Relaxed point defects in Sc2MoSi2 (P4/mbm)

Each is one defect in a periodic cell, named by the atoms that it adds and removes. Nearby atoms may have rearranged, and its site needn't be the most stable one. Unless it was free, the lattice is the bulk crystal's, which may come from another functional.

One Sc vacancy (Mo12Sc23Si24), relaxed in r2SCAN:
59
Lattice="6.685 6.685 0 -6.685 6.685 0 0 0 11.518" pbc="T T T"
Si 0.881 2.523 0.003
Mo -3.329 3.358 0.041
Si -0.819 4.223 0.003
Si -4.19 5.837 0.005
Mo -6.67 6.699 0.041
Si 4.174 7.517 0.029
Si 0.859 9.174 0.006
Si -0.853 10.886 0.006
Si 2.384 5.726 0.121
Sc -1.157 2.185 1.92
Sc -2.133 5.523 1.92
Sc 4.501 5.477 1.92
Sc 2.135 7.843 1.92
Sc -4.504 7.895 1.92
Sc -1.182 8.845 1.92
Sc 1.188 11.216 1.92
Si 2.384 5.726 3.718
Si 0.881 2.523 3.836
Mo -3.329 3.358 3.798
Si -0.819 4.223 3.836
Si -4.19 5.837 3.835
Mo -6.67 6.699 3.798
Si 4.174 7.517 3.81
Si 0.859 9.174 3.833
Si -0.853 10.886 3.833
Mo -0.005 6.694 3.886
Si -2.479 7.549 3.852
Mo -3.333 10.022 3.886
Sc -1.191 2.151 5.726
Sc 4.507 5.5 5.736
Sc 2.157 7.85 5.736
Sc 1.184 11.212 5.749
Sc 1.182 4.525 5.775
Sc -2.162 5.5 5.754
Sc -4.528 7.866 5.754
Sc -1.175 8.852 5.776
Si 0.843 2.478 7.679
Si -0.865 4.186 7.679
Si -4.203 5.825 7.679
Si 2.493 5.835 7.679
Mo -0.004 6.686 7.679
Mo 6.678 6.685 7.679
Si -2.492 7.535 7.679
Si 4.202 7.545 7.679
Si 0.87 9.172 7.679
Mo -3.342 10.024 7.679
Mo 3.343 10.02 7.679
Si -0.855 10.897 7.679
Sc -1.191 2.151 9.631
Sc 1.182 4.525 9.583
Sc -2.162 5.5 9.604
Sc 4.507 5.5 9.621
Sc 2.157 7.85 9.621
Sc -4.528 7.866 9.604
Sc -1.175 8.852 9.581
Sc 1.184 11.212 9.608
Mo -0.005 6.694 11.471
Si -2.479 7.549 11.505
Mo -3.333 10.022 11.471

One Mo vacancy (Mo11Sc24Si24), relaxed in r2SCAN:
59
Lattice="6.685 6.685 0 -6.685 6.685 0 0 0 11.518" pbc="T T T"
Si 0.87 2.597 0
Mo -3.343 3.343 0
Mo 3.343 3.343 0
Si -0.856 4.236 0
Si -4.088 5.815 0
Si 2.449 5.829 0
Mo 0 6.685 0
Si -2.449 7.541 0
Si 4.088 7.555 0
Si 0.856 9.134 0
Si -0.87 10.773 0
Sc -1.22 2.191 1.896
Sc 4.494 5.465 1.896
Sc -4.494 7.905 1.896
Sc 1.22 11.179 1.896
Sc 1.164 4.527 1.951
Sc -2.158 5.521 1.951
Sc 2.158 7.849 1.951
Sc -1.164 8.843 1.951
Si 0.836 2.456 3.832
Mo -3.343 3.343 3.807
Mo 3.343 3.343 3.807
Si -0.861 4.189 3.84
Si -4.229 5.849 3.832
Si 2.496 5.824 3.84
Mo 0 6.685 3.849
Si -2.496 7.546 3.84
Si 4.229 7.521 3.832
Si 0.861 9.181 3.84
Si -0.836 10.914 3.832
Mo 0 0 4.057
Sc -1.216 2.191 5.759
Sc 1.175 4.533 5.759
Sc -2.152 5.51 5.759
Sc 4.494 5.469 5.759
Sc -4.494 7.901 5.759
Sc 2.152 7.86 5.759
Sc -1.175 8.837 5.759
Sc 1.216 11.179 5.759
Mo 0 0 7.461
Si 0.836 2.456 7.686
Mo -3.343 3.343 7.711
Mo 3.343 3.343 7.711
Si -0.861 4.189 7.678
Si -4.229 5.849 7.686
Si 2.496 5.824 7.678
Mo 0 6.685 7.669
Si -2.496 7.546 7.678
Si 4.229 7.521 7.686
Si 0.861 9.181 7.678
Si -0.836 10.914 7.686
Sc -1.22 2.191 9.622
Sc 1.164 4.527 9.567
Sc -2.158 5.521 9.567
Sc 4.494 5.465 9.622
Sc 2.158 7.849 9.567
Sc -4.494 7.905 9.622
Sc -1.164 8.843 9.567
Sc 1.22 11.179 9.622

One Si vacancy (Mo12Sc24Si23), relaxed in r2SCAN:
59
Lattice="6.685 6.685 0 -6.685 6.685 0 0 0 11.518" pbc="T T T"
Si 0.844 2.486 0
Si -0.856 4.187 0
Si -4.194 5.833 0
Mo -0.081 6.688 0
Mo 6.64 6.67 0
Si -2.484 7.543 0
Si 4.227 7.57 0
Si 0.838 9.16 0
Mo -3.339 9.947 0
Mo 3.328 9.983 0
Si -0.868 10.865 0
Sc -1.181 2.161 1.933
Sc 1.192 4.535 1.889
Sc -2.156 5.5 1.92
Sc 4.541 5.505 1.929
Sc -4.527 7.871 1.92
Sc 2.163 7.883 1.929
Sc -1.185 8.843 1.924
Sc 1.177 11.205 1.923
Si 0.861 2.498 3.832
Mo -3.344 3.345 3.831
Mo 3.34 3.352 3.817
Si -0.844 4.203 3.832
Si -4.198 5.83 3.842
Si 2.488 5.831 3.819
Mo -6.682 6.684 3.831
Mo 0.01 6.682 3.817
Si -2.488 7.539 3.835
Si 4.198 7.541 3.838
Si 0.854 9.171 3.84
Si -0.857 10.882 3.84
Sc -1.176 2.167 5.759
Sc 1.191 4.533 5.759
Sc -2.156 5.5 5.759
Sc 4.523 5.502 5.759
Sc -4.528 7.871 5.759
Sc 2.159 7.865 5.759
Sc -1.184 8.844 5.759
Sc 1.182 11.209 5.759
Si 0.861 2.498 7.686
Mo -3.344 3.345 7.687
Mo 3.34 3.352 7.701
Si -0.844 4.203 7.686
Si -4.198 5.83 7.676
Si 2.488 5.831 7.699
Mo -6.682 6.684 7.687
Mo 0.01 6.682 7.701
Si -2.488 7.539 7.683
Si 4.198 7.541 7.68
Si 0.854 9.171 7.678
Si -0.857 10.882 7.678
Sc -1.181 2.161 9.585
Sc 1.192 4.535 9.629
Sc -2.156 5.5 9.598
Sc 4.541 5.505 9.589
Sc -4.527 7.871 9.598
Sc 2.163 7.883 9.589
Sc -1.185 8.843 9.594
Sc 1.177 11.205 9.595
